Relaxed structures from a DFT study of Ti at the coincidence interface of Ru(0001) with Ti(0001)

They can include metastable forms and reference structures, such as a clean host or a free molecule. Learned potentials proposed many of the starting structures, and made any amorphous part.

A periodic cell (Ru95Ti53), relaxed in r2SCAN with the first 29 atoms held:
148
Lattice="10.8168 0 0 -5.4084 9.3676 0 -5.4084 3.1225 21.8611" pbc="T T T"
Ti -4.581 6.018 18.827
Ti 5.49 3.174 18.908
Ti -2.504 3.744 18.884
Ti 0.239 4.628 18.886
Ti 3.228 5.356 18.884
Ti -1.746 6.794 18.908
Ti 1.175 7.486 18.897
Ti -6.671 8.085 18.908
Ti -3.651 8.953 18.884
Ti -0.779 9.666 18.897
Ti -8.731 10.269 18.897
Ti -5.787 10.888 18.886
Ti -2.787 11.906 18.886
Ru 3.575 4.398 21.034
Ru -4.574 4.484 21.018
Ru -1.848 4.523 21.034
Ru -5.912 6.779 21.018
Ru -3.257 6.791 21.018
Ru -0.455 6.775 21.002
Ru 2.245 6.794 21.012
Ru -4.653 9.132 21.034
Ru -1.913 9.085 21.012
Ru 0.827 9.14 21.046
Ru -7.3 9.213 21.002
Ru -0.58 11.433 21.002
Ru -8.667 11.541 21.012
Ru 0.93 4.431 21.095
Ru -3.303 11.407 21.095
Ru -5.962 11.584 21.095
Ru -0.525 2.115 1.32
Ru 2.182 2.119 1.317
Ru 4.905 2.119 1.344
Ru 7.613 2.128 1.345
Ru 3.546 4.442 1.313
Ru -1.868 4.479 1.308
Ru 0.827 4.461 1.318
Ru 6.253 4.459 1.31
Ru -3.236 6.818 1.313
Ru -0.536 6.822 1.342
Ru 4.874 6.786 1.31
Ru -4.606 9.14 1.308
Ru 3.524 9.125 1.339
Ru -1.894 9.159 1.348
Ru 2.177 6.778 1.352
Ru 0.826 9.143 1.366
Ru 0.827 1.341 3.433
Ru 6.24 1.35 3.447
Ru 8.95 1.339 3.44
Ru 3.532 1.352 3.429
Ru -0.524 3.68 3.434
Ru 2.18 3.681 3.435
Ru 4.888 3.684 3.431
Ru 7.597 3.689 3.432
Ru -1.887 6.024 3.42
Ru 0.827 6.017 3.431
Ru 3.532 6.011 3.437
Ru 6.236 6.025 3.438
Ru 2.184 8.35 3.447
Ru -3.242 8.364 3.421
Ru 4.884 8.359 3.428
Ru -0.534 8.367 3.472
Ru -0.523 2.123 5.592
Ru 2.182 2.121 5.591
Ru 4.877 2.105 5.598
Ru 7.585 2.117 5.595
Ru -1.873 4.456 5.584
Ru 0.829 4.465 5.592
Ru 3.524 4.464 5.587
Ru 6.231 4.455 5.569
Ru -3.211 6.809 5.574
Ru -0.512 6.798 5.578
Ru 2.173 6.813 5.605
Ru 4.881 6.815 5.572
Ru 0.833 9.147 5.582
Ru -4.575 9.156 5.581
Ru -1.875 9.153 5.577
Ru 3.529 9.157 5.591
Ru 0.832 1.34 7.703
Ru 3.531 1.335 7.713
Ru -1.888 1.359 7.714
Ru 6.228 1.359 7.72
Ru -3.247 3.68 7.683
Ru -0.526 3.687 7.705
Ru 2.18 3.685 7.707
Ru 4.865 3.672 7.68
Ru -4.577 6.027 7.661
Ru -1.872 6.003 7.676
Ru 0.862 6.022 7.724
Ru 3.539 6.045 7.69
Ru -3.231 8.348 7.678
Ru -5.927 8.395 7.676
Ru 2.207 8.372 7.72
Ti -0.519 8.35 7.792
Ru 6.138 4.502 9.796
Ru -3.195 6.723 9.774
Ru 4.959 6.884 9.796
Ru -4.504 9.16 9.85
Ru -0.492 2.135 9.868
Ru 2.162 2.145 9.867
Ru 4.834 2.125 9.876
Ru 7.528 2.148 9.887
Ru -1.913 4.396 9.855
Ru 0.829 4.421 9.87
Ru 3.496 4.518 9.854
Ru -0.505 6.698 9.939
Ru 2.226 6.855 9.898
Ru -1.845 9.09 9.925
Ru 0.846 9.151 9.89
Ru 3.584 9.206 9.877
Ti -2.008 2.102 11.976
Ti 3.83 3.535 12.007
Ti -3.995 4.253 12.005
Ti -1.209 5.119 12.011
Ti 1.6 5.721 11.992
Ti 4.455 6.354 12.002
Ti -3.381 7.335 12.007
Ti -0.417 8.009 11.967
Ti 2.446 8.609 11.993
Ti -5.509 9.302 12
Ti -2.511 10.15 11.978
Ti 0.47 10.786 12.015
Ti 0.849 2.863 12.065
Ti 2.523 2.414 14.329
Ti 5.417 3.137 14.293
Ti -2.461 3.806 14.302
Ti 0.396 4.565 14.33
Ti 3.283 5.264 14.308
Ti -4.581 5.999 14.262
Ti -1.674 6.726 14.287
Ti 1.24 7.438 14.286
Ti -6.655 8.145 14.285
Ti -3.739 8.931 14.303
Ti -0.843 9.61 14.291
Ti 2.092 10.326 14.284
Ti -5.822 11.018 14.322
Ti 0.83 2.884 16.628
Ti 3.79 3.623 16.588
Ti -4.133 4.321 16.564
Ti -1.288 5.085 16.584
Ti 1.652 5.759 16.605
Ti -6.262 6.467 16.563
Ti -3.335 7.239 16.56
Ti -0.431 7.931 16.606
Ti 2.496 8.641 16.607
Ti -5.423 9.322 16.583
Ti -2.501 10.109 16.605
Ti 0.42 10.82 16.608
Ti -7.474 11.529 16.604

A periodic cell (Ru95Ti53), relaxed in r2SCAN with the first 29 atoms held:
148
Lattice="10.8168 0 0 -5.4084 9.3676 0 -5.4084 3.1225 21.8611" pbc="T T T"
Ti -4.581 6.018 18.827
Ti 5.49 3.174 18.908
Ti -2.504 3.744 18.884
Ti 0.239 4.628 18.886
Ti 3.228 5.356 18.884
Ti -1.746 6.794 18.908
Ti 1.175 7.486 18.897
Ti -6.671 8.085 18.908
Ti -3.651 8.953 18.884
Ti -0.779 9.666 18.897
Ti -8.731 10.269 18.897
Ti -5.787 10.888 18.886
Ti -2.787 11.906 18.886
Ru 3.575 4.398 21.034
Ru -4.574 4.484 21.018
Ru -1.848 4.523 21.034
Ru -5.912 6.779 21.018
Ru -3.257 6.791 21.018
Ru -0.455 6.775 21.002
Ru 2.245 6.794 21.012
Ru -4.653 9.132 21.034
Ru -1.913 9.085 21.012
Ru 0.827 9.14 21.046
Ru -7.3 9.213 21.002
Ru -0.58 11.433 21.002
Ru -8.667 11.541 21.012
Ru 0.93 4.431 21.095
Ru -3.303 11.407 21.095
Ru -5.962 11.584 21.095
Ru -0.526 2.111 1.322
Ru 2.185 2.116 1.317
Ru 4.906 2.119 1.337
Ru 7.616 2.124 1.348
Ru 3.547 4.44 1.311
Ru -1.867 4.479 1.317
Ru 0.828 4.461 1.317
Ru 6.255 4.459 1.306
Ru -3.236 6.816 1.31
Ru -0.536 6.818 1.341
Ru 2.178 6.773 1.344
Ru 4.876 6.784 1.306
Ru -4.603 9.139 1.319
Ru 3.526 9.126 1.343
Ru 0.828 9.144 1.368
Ru -1.894 9.156 1.35
Ru 0.832 1.333 3.425
Ru 3.532 1.345 3.437
Ru 6.244 1.341 3.447
Ru -0.525 3.682 3.421
Ru 2.184 3.678 3.434
Ru 4.89 3.683 3.428
Ru 7.603 3.69 3.426
Ru -1.879 6.021 3.431
Ru 0.825 6.014 3.437
Ru 3.537 6.007 3.434
Ru 6.239 6.021 3.437
Ru -3.238 8.366 3.436
Ru 2.18 8.353 3.443
Ru 4.892 8.358 3.422
Ru 8.952 1.336 3.459
Ru -0.531 8.364 3.457
Ru -0.514 2.119 5.575
Ru 2.185 2.116 5.589
Ru 4.882 2.11 5.59
Ru 7.591 2.115 5.583
Ru -1.868 4.443 5.594
Ru 0.831 4.46 5.587
Ru 3.528 4.46 5.586
Ru 6.236 4.454 5.569
Ru -3.214 6.801 5.572
Ru -0.507 6.798 5.59
Ru 2.185 6.808 5.592
Ru 4.885 6.812 5.569
Ru -1.867 9.145 5.594
Ru 0.842 9.149 5.594
Ru -4.578 9.153 5.593
Ru 3.534 9.152 5.575
Ru 0.852 1.33 7.708
Ru 3.531 1.32 7.717
Ru 6.216 1.333 7.722
Ru -3.248 3.694 7.687
Ru -0.518 3.695 7.704
Ru 2.185 3.685 7.701
Ru 4.87 3.674 7.676
Ru -4.576 6.026 7.66
Ru -1.852 6.005 7.677
Ru 0.861 6.028 7.71
Ru 3.547 6.043 7.681
Ru -5.918 8.384 7.683
Ru -3.213 8.351 7.686
Ru -0.51 8.351 7.715
Ru 2.185 8.377 7.714
Ti -1.872 1.375 7.801
Ru -1.905 4.388 9.848
Ru 6.136 4.496 9.794
Ru -3.189 6.705 9.788
Ru 4.965 6.88 9.796
Ru 0.833 9.148 9.837
Ru 2.183 2.147 9.857
Ru 4.813 2.135 9.874
Ru 0.836 4.445 9.859
Ru 3.499 4.522 9.854
Ru -0.488 6.744 9.868
Ru 2.24 6.852 9.884
Ru -1.86 9.068 9.888
Ru -4.512 9.16 9.862
Ru 3.554 9.212 9.926
Ru -0.462 2.14 9.955
Ru 7.483 2.145 9.952
Ti -2.013 2.091 11.98
Ti 0.814 2.89 12.046
Ti 3.821 3.554 12.01
Ti -4.009 4.277 12.008
Ti -1.25 5.152 11.998
Ti 1.57 5.734 11.975
Ti 4.44 6.37 11.995
Ti -3.38 7.377 12.003
Ti -0.438 8.008 11.989
Ti 2.436 8.599 11.997
Ti -5.496 9.321 12.033
Ti -2.499 10.182 11.98
Ti 0.463 10.782 12.005
Ti 2.498 2.428 14.322
Ti 5.412 3.137 14.288
Ti -2.469 3.821 14.308
Ti 0.386 4.575 14.324
Ti 3.275 5.284 14.302
Ti -4.592 6.019 14.258
Ti -1.686 6.734 14.281
Ti 1.228 7.445 14.285
Ti -6.667 8.155 14.289
Ti -3.733 8.939 14.312
Ti -0.848 9.625 14.284
Ti 2.082 10.331 14.291
Ti -5.819 11.043 14.342
Ti 0.828 2.896 16.63
Ti 3.785 3.63 16.583
Ti -4.141 4.328 16.56
Ti -1.289 5.09 16.582
Ti 1.648 5.765 16.605
Ti -6.265 6.474 16.563
Ti -3.339 7.24 16.563
Ti -0.436 7.939 16.609
Ti 2.492 8.646 16.608
Ti -5.426 9.326 16.586
Ti -2.507 10.121 16.606
Ti 0.418 10.826 16.61
Ti -7.48 11.534 16.603

A periodic cell (Ru95Ti53), relaxed in r2SCAN with the first 29 atoms held:
148
Lattice="10.8168 0 0 -5.4084 9.3676 0 -5.4084 3.1225 21.8611" pbc="T T T"
Ti -4.581 6.018 18.827
Ti 5.49 3.174 18.908
Ti -2.504 3.744 18.884
Ti 0.239 4.628 18.886
Ti 3.228 5.356 18.884
Ti -1.746 6.794 18.908
Ti 1.175 7.486 18.897
Ti -6.671 8.085 18.908
Ti -3.651 8.953 18.884
Ti -0.779 9.666 18.897
Ti -8.731 10.269 18.897
Ti -5.787 10.888 18.886
Ti -2.787 11.906 18.886
Ru 3.575 4.398 21.034
Ru -4.574 4.484 21.018
Ru -1.848 4.523 21.034
Ru -5.912 6.779 21.018
Ru -3.257 6.791 21.018
Ru -0.455 6.775 21.002
Ru 2.245 6.794 21.012
Ru -4.653 9.132 21.034
Ru -1.913 9.085 21.012
Ru 0.827 9.14 21.046
Ru -7.3 9.213 21.002
Ru -0.58 11.433 21.002
Ru -8.667 11.541 21.012
Ru 0.93 4.431 21.095
Ru -3.303 11.407 21.095
Ru -5.962 11.584 21.095
Ru -0.525 2.116 1.326
Ru 2.185 2.119 1.317
Ru 4.906 2.119 1.341
Ru 7.612 2.128 1.346
Ru 3.546 4.441 1.308
Ru -1.867 4.481 1.312
Ru 0.826 4.462 1.321
Ru 6.256 4.457 1.305
Ru -3.236 6.818 1.316
Ru -0.536 6.819 1.343
Ru 4.876 6.79 1.311
Ru -4.605 9.139 1.314
Ru 3.525 9.124 1.342
Ru -1.894 9.16 1.345
Ru 2.177 6.778 1.353
Ru 0.826 9.145 1.361
Ru 0.826 1.346 3.424
Ru 3.532 1.349 3.439
Ru 8.954 1.344 3.431
Ru -0.522 3.681 3.437
Ru 2.181 3.681 3.433
Ru 4.889 3.684 3.426
Ru 7.6 3.689 3.434
Ru -1.88 6.025 3.432
Ru 0.825 6.017 3.442
Ru 3.53 6.013 3.419
Ru 6.243 6.024 3.425
Ru -3.236 8.366 3.426
Ru 2.183 8.352 3.446
Ru 4.885 8.362 3.449
Ru 6.243 1.349 3.456
Ru -0.534 8.368 3.455
Ru -0.52 2.115 5.6
Ru 2.181 2.124 5.591
Ru 4.879 2.117 5.592
Ru 7.59 2.12 5.597
Ru -1.87 4.456 5.587
Ru 0.832 4.463 5.591
Ru 3.527 4.469 5.583
Ru 6.234 4.459 5.566
Ru -3.221 6.813 5.575
Ru -0.508 6.805 5.59
Ru 2.194 6.817 5.603
Ru 4.885 6.807 5.556
Ru -1.869 9.147 5.595
Ru 0.832 9.149 5.587
Ru -4.569 9.157 5.57
Ru 3.532 9.159 5.581
Ru 3.528 1.326 7.712
Ru 6.227 1.348 7.718
Ru -1.893 1.385 7.723
Ru 0.832 1.36 7.713
Ru -3.248 3.691 7.685
Ru -0.522 3.685 7.708
Ru 2.19 3.696 7.7
Ru 4.871 3.684 7.674
Ru -4.561 6.021 7.665
Ru -1.854 6.018 7.677
Ru 0.859 6.035 7.713
Ru 3.537 6.048 7.687
Ru -3.202 8.349 7.7
Ti -5.929 8.411 7.738
Ru -0.511 8.361 7.715
Ru 2.175 8.378 7.719
Ru -1.898 4.414 9.849
Ru 6.138 4.51 9.795
Ru -3.192 6.723 9.794
Ru 4.966 6.947 9.811
Ru 0.837 9.161 9.847
Ru -0.486 2.135 9.878
Ru 4.829 2.141 9.875
Ru 2.184 2.173 9.854
Ru 7.511 2.171 9.883
Ru 0.827 4.44 9.866
Ru 3.504 4.529 9.853
Ru -0.486 6.748 9.874
Ru 2.243 6.866 9.889
Ru -1.835 9.087 9.889
Ru -4.439 9.2 9.93
Ru 3.552 9.21 9.926
Ti -2.019 2.101 11.978
Ti 3.823 3.542 12.009
Ti -3.996 4.247 12.001
Ti -1.235 5.135 12.009
Ti 1.584 5.722 11.977
Ti 4.46 6.325 11.971
Ti -3.374 7.349 12.027
Ti -0.431 7.986 11.99
Ti 2.428 8.589 12.012
Ti -5.537 9.273 11.998
Ti -2.496 10.178 11.989
Ti 0.471 10.767 11.989
Ti 0.828 2.852 12.054
Ti 2.508 2.417 14.327
Ti 5.413 3.117 14.283
Ti -2.468 3.804 14.305
Ti 0.391 4.552 14.325
Ti 3.277 5.267 14.306
Ti -4.602 5.992 14.255
Ti -1.68 6.717 14.29
Ti 1.223 7.422 14.29
Ti -6.655 8.123 14.285
Ti -3.737 8.939 14.312
Ti -0.842 9.606 14.281
Ti 2.084 10.321 14.281
Ti -5.828 11.014 14.327
Ti 0.829 2.882 16.63
Ti 3.79 3.62 16.584
Ti -4.138 4.319 16.559
Ti -1.286 5.08 16.584
Ti 1.648 5.753 16.604
Ti -6.264 6.466 16.565
Ti -3.343 7.233 16.56
Ti -0.435 7.933 16.61
Ti 2.497 8.635 16.607
Ti -5.426 9.319 16.58
Ti -2.501 10.109 16.607
Ti 0.419 10.818 16.608
Ti -7.478 11.527 16.604

A periodic cell (Ru95Ti53), relaxed in r2SCAN with the first 29 atoms held:
148
Lattice="10.8168 0 0 -5.4084 9.3676 0 -5.4084 3.1225 21.8611" pbc="T T T"
Ti -4.581 6.018 18.827
Ti 5.49 3.174 18.908
Ti -2.504 3.744 18.884
Ti 0.239 4.628 18.886
Ti 3.228 5.356 18.884
Ti -1.746 6.794 18.908
Ti 1.175 7.486 18.897
Ti -6.671 8.085 18.908
Ti -3.651 8.953 18.884
Ti -0.779 9.666 18.897
Ti -8.731 10.269 18.897
Ti -5.787 10.888 18.886
Ti -2.787 11.906 18.886
Ru 3.575 4.398 21.034
Ru -4.574 4.484 21.018
Ru -1.848 4.523 21.034
Ru -5.912 6.779 21.018
Ru -3.257 6.791 21.018
Ru -0.455 6.775 21.002
Ru 2.245 6.794 21.012
Ru -4.653 9.132 21.034
Ru -1.913 9.085 21.012
Ru 0.827 9.14 21.046
Ru -7.3 9.213 21.002
Ru -0.58 11.433 21.002
Ru -8.667 11.541 21.012
Ru 0.93 4.431 21.095
Ru -3.303 11.407 21.095
Ru -5.962 11.584 21.095
Ru -0.526 2.115 1.326
Ru 2.181 2.117 1.322
Ru 4.903 2.12 1.346
Ru 3.543 4.442 1.309
Ru -1.871 4.48 1.311
Ru 0.826 4.462 1.317
Ru 6.255 4.457 1.311
Ru -3.239 6.818 1.315
Ru -0.537 6.822 1.337
Ru 2.175 6.777 1.347
Ru 4.871 6.788 1.306
Ru -4.605 9.141 1.312
Ru 3.522 9.123 1.338
Ru -1.898 9.16 1.349
Ru 7.609 2.131 1.35
Ru 0.826 9.144 1.361
Ru 0.823 1.341 3.436
Ru 3.527 1.348 3.441
Ru 6.234 1.348 3.448
Ru 8.951 1.34 3.432
Ru -0.525 3.677 3.419
Ru 2.177 3.68 3.434
Ru 4.882 3.681 3.421
Ru -1.889 6.028 3.416
Ru 0.821 6.017 3.436
Ru 3.529 6.012 3.434
Ru 6.236 6.029 3.426
Ru -3.242 8.369 3.437
Ru 4.882 8.361 3.428
Ru 7.593 3.689 3.454
Ru -0.537 8.369 3.453
Ru 2.18 8.354 3.456
Ru -0.537 2.128 5.599
Ru 2.177 2.125 5.591
Ru 4.881 2.121 5.601
Ru 7.581 2.12 5.584
Ru -1.871 4.461 5.567
Ru 0.824 4.463 5.587
Ru 3.523 4.461 5.589
Ru 6.222 4.458 5.558
Ru -3.226 6.795 5.573
Ru -0.517 6.804 5.584
Ru 2.175 6.809 5.595
Ru 4.878 6.815 5.567
Ru -1.872 9.149 5.596
Ru -4.579 9.157 5.583
Ru 0.826 9.15 5.585
Ru 3.526 9.162 5.588
Ru 0.819 1.346 7.703
Ru 3.519 1.325 7.717
Ru 6.206 1.335 7.726
Ru -1.885 1.354 7.719
Ru -0.52 3.68 7.704
Ru 2.17 3.689 7.705
Ru 4.85 3.666 7.702
Ru -4.589 6.038 7.669
Ru -1.865 6.035 7.67
Ru 0.841 6.031 7.71
Ru 3.538 6.043 7.683
Ru -5.938 8.399 7.668
Ru -3.226 8.352 7.681
Ru -0.518 8.354 7.71
Ru 2.183 8.384 7.714
Ti -3.245 3.697 7.758
Ru -3.219 6.712 9.773
Ru 4.931 6.908 9.789
Ru 0.818 9.135 9.84
Ru -4.515 9.164 9.848
Ru -0.511 2.139 9.881
Ru 2.147 2.147 9.869
Ru 4.816 2.124 9.879
Ru -1.956 4.4 9.875
Ru 0.804 4.443 9.86
Ru 3.447 4.524 9.859
Ru 6.061 4.534 9.881
Ru -0.508 6.752 9.877
Ru 2.224 6.853 9.884
Ru -1.871 9.071 9.881
Ru 3.554 9.207 9.871
Ru 7.489 2.146 9.952
Ti -1.973 2.087 11.997
Ti 3.877 3.534 12.003
Ti -3.938 4.199 11.996
Ti -1.19 5.121 11.979
Ti 1.596 5.723 11.985
Ti 4.477 6.337 11.989
Ti -3.342 7.354 11.996
Ti -0.412 7.988 11.998
Ti 2.457 8.587 11.988
Ti -5.489 9.299 11.998
Ti -2.474 10.172 11.979
Ti 0.491 10.756 12.009
Ti 0.876 2.871 12.06
Ti 2.537 2.416 14.329
Ti 5.436 3.12 14.296
Ti -2.432 3.816 14.31
Ti 0.402 4.558 14.327
Ti 3.296 5.262 14.303
Ti -4.576 5.993 14.269
Ti -1.662 6.711 14.278
Ti 1.254 7.439 14.284
Ti -6.641 8.138 14.278
Ti -3.716 8.927 14.3
Ti -0.827 9.606 14.287
Ti 2.11 10.317 14.284
Ti -5.789 11.014 14.332
Ti 0.838 2.888 16.631
Ti 3.798 3.624 16.585
Ti -4.126 4.319 16.556
Ti -1.279 5.084 16.587
Ti 1.657 5.757 16.605
Ti -6.259 6.467 16.561
Ti -3.33 7.234 16.556
Ti -0.427 7.93 16.61
Ti 2.505 8.639 16.608
Ti -5.415 9.316 16.58
Ti -2.497 10.108 16.605
Ti 0.428 10.816 16.611
Ti -7.466 11.529 16.603

A periodic cell (Ru95Ti53), relaxed in r2SCAN with the first 29 atoms held:
148
Lattice="10.8168 0 0 -5.4084 9.3676 0 -5.4084 3.1225 21.8611" pbc="T T T"
Ti -4.581 6.018 18.827
Ti 5.49 3.174 18.908
Ti -2.504 3.744 18.884
Ti 0.239 4.628 18.886
Ti 3.228 5.356 18.884
Ti -1.746 6.794 18.908
Ti 1.175 7.486 18.897
Ti -6.671 8.085 18.908
Ti -3.651 8.953 18.884
Ti -0.779 9.666 18.897
Ti -8.731 10.269 18.897
Ti -5.787 10.888 18.886
Ti -2.787 11.906 18.886
Ru 3.575 4.398 21.034
Ru -4.574 4.484 21.018
Ru -1.848 4.523 21.034
Ru -5.912 6.779 21.018
Ru -3.257 6.791 21.018
Ru -0.455 6.775 21.002
Ru 2.245 6.794 21.012
Ru -4.653 9.132 21.034
Ru -1.913 9.085 21.012
Ru 0.827 9.14 21.046
Ru -7.3 9.213 21.002
Ru -0.58 11.433 21.002
Ru -8.667 11.541 21.012
Ru 0.93 4.431 21.095
Ru -3.303 11.407 21.095
Ru -5.962 11.584 21.095
Ru -0.525 2.111 1.321
Ru 2.177 2.113 1.323
Ru 4.905 2.117 1.338
Ru 7.608 2.125 1.345
Ru 3.545 4.439 1.308
Ru -1.871 4.48 1.307
Ru 0.823 4.458 1.327
Ru 6.251 4.455 1.308
Ru -3.239 6.814 1.306
Ru -0.538 6.816 1.342
Ru 2.174 6.773 1.349
Ru 4.871 6.781 1.305
Ru -4.605 9.142 1.312
Ru 3.521 9.122 1.347
Ru 0.826 9.14 1.364
Ru -1.898 9.155 1.352
Ru 3.527 1.338 3.429
Ru 8.944 1.329 3.429
Ru -0.527 3.681 3.425
Ru 2.173 3.679 3.425
Ru 4.885 3.681 3.429
Ru 7.592 3.685 3.432
Ru -1.886 6.019 3.428
Ru 0.818 6.011 3.442
Ru 3.529 6.006 3.432
Ru 6.233 6.017 3.437
Ru -3.239 8.366 3.425
Ru 4.877 8.356 3.42
Ru 0.822 1.333 3.454
Ru 6.238 1.341 3.455
Ru -0.538 8.362 3.457
Ru 2.179 8.35 3.458
Ru -0.532 2.119 5.575
Ru 2.177 2.114 5.573
Ru 4.869 2.106 5.589
Ru 7.582 2.11 5.592
Ru -1.877 4.45 5.586
Ru 0.826 4.448 5.596
Ru 6.225 4.449 5.57
Ru 3.516 4.455 5.583
Ru -3.223 6.8 5.568
Ru -0.518 6.794 5.592
Ru 2.174 6.803 5.596
Ru 4.875 6.806 5.564
Ru -4.579 9.145 5.574
Ru -1.883 9.143 5.601
Ru 0.822 9.14 5.589
Ru 3.534 9.159 5.596
Ru -1.912 1.347 7.716
Ru 3.527 1.306 7.715
Ru 6.215 1.339 7.717
Ru -3.253 3.675 7.681
Ru -0.536 3.693 7.706
Ru 2.174 3.688 7.713
Ru 4.854 3.665 7.675
Ru -4.587 6.021 7.658
Ru -1.865 6.006 7.678
Ru 0.844 6.018 7.715
Ru 3.535 6.034 7.681
Ru -3.213 8.336 7.695
Ru -0.522 8.344 7.719
Ru -5.944 8.379 7.67
Ru 2.189 8.374 7.714
Ti 0.815 1.342 7.777
Ru -1.918 4.4 9.849
Ru 6.128 4.484 9.794
Ru -3.211 6.691 9.793
Ru 4.952 6.873 9.777
Ru 0.829 9.138 9.839
Ru -0.525 2.113 9.921
Ru 4.822 2.118 9.866
Ru 7.511 2.148 9.881
Ru 0.808 4.424 9.874
Ru 3.486 4.513 9.851
Ru -0.494 6.74 9.879
Ru 2.23 6.846 9.889
Ru -4.508 9.137 9.925
Ru -1.868 9.078 9.882
Ru 3.576 9.194 9.87
Ru 2.206 2.16 9.954
Ti -1.98 2.146 11.966
Ti 3.867 3.562 12.008
Ti -3.981 4.287 12.005
Ti -1.236 5.17 12
Ti 1.592 5.741 11.976
Ti 4.465 6.378 11.988
Ti -3.344 7.397 12.004
Ti -0.411 8.011 11.987
Ti 2.448 8.619 11.989
Ti -5.493 9.33 12.034
Ti -2.464 10.191 12.017
Ti 0.506 10.799 11.985
Ti 0.872 2.879 12.064
Ti 2.528 2.446 14.345
Ti 5.429 3.146 14.284
Ti -2.454 3.826 14.307
Ti 0.397 4.585 14.325
Ti 3.293 5.283 14.3
Ti -4.569 6.022 14.254
Ti -1.669 6.751 14.281
Ti 1.248 7.455 14.283
Ti -6.648 8.158 14.284
Ti -3.717 8.949 14.32
Ti -0.81 9.632 14.284
Ti 2.115 10.346 14.273
Ti -5.809 11.046 14.339
Ti 0.832 2.9 16.63
Ti 3.8 3.636 16.587
Ti -4.132 4.334 16.562
Ti -1.278 5.094 16.582
Ti 1.658 5.767 16.601
Ti -6.254 6.479 16.56
Ti -3.334 7.241 16.563
Ti -0.427 7.944 16.61
Ti 2.501 8.651 16.606
Ti -5.42 9.334 16.583
Ti -2.49 10.12 16.61
Ti 0.43 10.831 16.607
Ti -7.471 11.538 16.605

A periodic cell (Ru95Ti53), relaxed in r2SCAN with the first 29 atoms held:
148
Lattice="10.8168 0 0 -5.4084 9.3676 0 -5.4084 3.1225 21.8611" pbc="T T T"
Ti -4.581 6.018 18.827
Ti 5.49 3.174 18.908
Ti -2.504 3.744 18.884
Ti 0.239 4.628 18.886
Ti 3.228 5.356 18.884
Ti -1.746 6.794 18.908
Ti 1.175 7.486 18.897
Ti -6.671 8.085 18.908
Ti -3.651 8.953 18.884
Ti -0.779 9.666 18.897
Ti -8.731 10.269 18.897
Ti -5.787 10.888 18.886
Ti -2.787 11.906 18.886
Ru 3.575 4.398 21.034
Ru -4.574 4.484 21.018
Ru -1.848 4.523 21.034
Ru -5.912 6.779 21.018
Ru -3.257 6.791 21.018
Ru -0.455 6.775 21.002
Ru 2.245 6.794 21.012
Ru -4.653 9.132 21.034
Ru -1.913 9.085 21.012
Ru 0.827 9.14 21.046
Ru -7.3 9.213 21.002
Ru -0.58 11.433 21.002
Ru -8.667 11.541 21.012
Ru 0.93 4.431 21.095
Ru -3.303 11.407 21.095
Ru -5.962 11.584 21.095
Ru -0.524 2.112 1.321
Ru 2.183 2.115 1.321
Ru 4.906 2.116 1.339
Ru 7.613 2.122 1.347
Ru 3.546 4.439 1.316
Ru -1.867 4.477 1.316
Ru 0.827 4.457 1.322
Ru 6.255 4.457 1.31
Ru -3.238 6.814 1.31
Ru -0.535 6.816 1.339
Ru 2.176 6.774 1.346
Ru 4.877 6.782 1.311
Ru -4.603 9.138 1.317
Ru 3.523 9.122 1.339
Ru -1.893 9.157 1.347
Ru 0.828 9.141 1.363
Ru 0.828 1.334 3.438
Ru 3.529 1.343 3.438
Ru 8.952 1.334 3.44
Ru -0.523 3.676 3.438
Ru 2.182 3.675 3.438
Ru 4.883 3.681 3.418
Ru 7.606 3.684 3.426
Ru -1.878 6.013 3.418
Ru 0.823 6.01 3.439
Ru 3.532 6 3.426
Ru -3.242 8.369 3.426
Ru 4.891 8.36 3.419
Ru 6.243 1.34 3.456
Ru 6.238 6.018 3.452
Ru -0.531 8.361 3.455
Ru 2.183 8.352 3.455
Ru -0.522 2.116 5.594
Ru 2.183 2.113 5.593
Ru 4.877 2.107 5.587
Ru 7.59 2.11 5.596
Ru 6.235 4.444 5.554
Ru -1.876 4.455 5.593
Ru 0.832 4.457 5.593
Ru 3.536 4.459 5.593
Ru -3.212 6.801 5.554
Ru -0.509 6.794 5.587
Ru 2.181 6.802 5.595
Ru 4.879 6.808 5.555
Ru -4.574 9.137 5.593
Ru -1.87 9.141 5.596
Ru 0.831 9.14 5.591
Ru 3.534 9.152 5.587
Ru -1.887 1.347 7.714
Ru 0.834 1.327 7.708
Ru 3.531 1.314 7.713
Ru 6.224 1.339 7.718
Ru 4.856 3.648 7.691
Ru -3.227 3.666 7.69
Ru -0.527 3.677 7.707
Ru 2.188 3.681 7.707
Ti -4.576 6.017 7.682
Ru -1.832 6.004 7.692
Ru 0.852 6.024 7.712
Ru 3.528 6.024 7.689
Ru -0.517 8.343 7.718
Ru -5.938 8.402 7.691
Ru -3.215 8.362 7.691
Ru 2.196 8.371 7.718
Ru 6.143 4.499 9.801
Ru -3.208 6.69 9.805
Ru 4.978 6.859 9.799
Ru 0.832 9.14 9.835
Ru -0.49 2.123 9.87
Ru 2.162 2.136 9.87
Ru 4.821 2.107 9.884
Ru 7.527 2.13 9.895
Ru -1.903 4.395 9.858
Ru 0.826 4.426 9.871
Ru 3.501 4.513 9.858
Ru -0.476 6.745 9.883
Ru 2.232 6.849 9.895
Ru -4.508 9.142 9.861
Ru -1.851 9.076 9.896
Ru 3.565 9.202 9.885
Ti -2.006 2.123 11.983
Ti 3.823 3.567 12.015
Ti -4.006 4.266 11.992
Ti -1.249 5.16 12.012
Ti 1.572 5.746 11.982
Ti 4.425 6.408 11.985
Ti -3.349 7.399 11.99
Ti -0.425 8.011 11.994
Ti 2.432 8.631 11.993
Ti -5.498 9.344 12.014
Ti -2.49 10.2 11.984
Ti 0.472 10.794 11.996
Ti 0.829 2.903 12.062
Ti 2.507 2.438 14.329
Ti 5.413 3.148 14.284
Ti -2.468 3.823 14.306
Ti 0.387 4.589 14.329
Ti 3.276 5.292 14.304
Ti -4.583 6.022 14.256
Ti -1.685 6.747 14.282
Ti 1.234 7.456 14.284
Ti -6.66 8.167 14.281
Ti -3.734 8.95 14.307
Ti -0.841 9.635 14.286
Ti 2.088 10.343 14.285
Ti -5.823 11.043 14.329
Ti 0.828 2.898 16.631
Ti 3.788 3.632 16.584
Ti -4.138 4.336 16.56
Ti -1.289 5.095 16.583
Ti 1.65 5.77 16.603
Ti -6.258 6.477 16.56
Ti -3.344 7.245 16.561
Ti -0.433 7.944 16.608
Ti 2.494 8.649 16.607
Ti -5.426 9.333 16.583
Ti -2.503 10.121 16.605
Ti 0.421 10.832 16.607
Ti -7.478 11.539 16.605
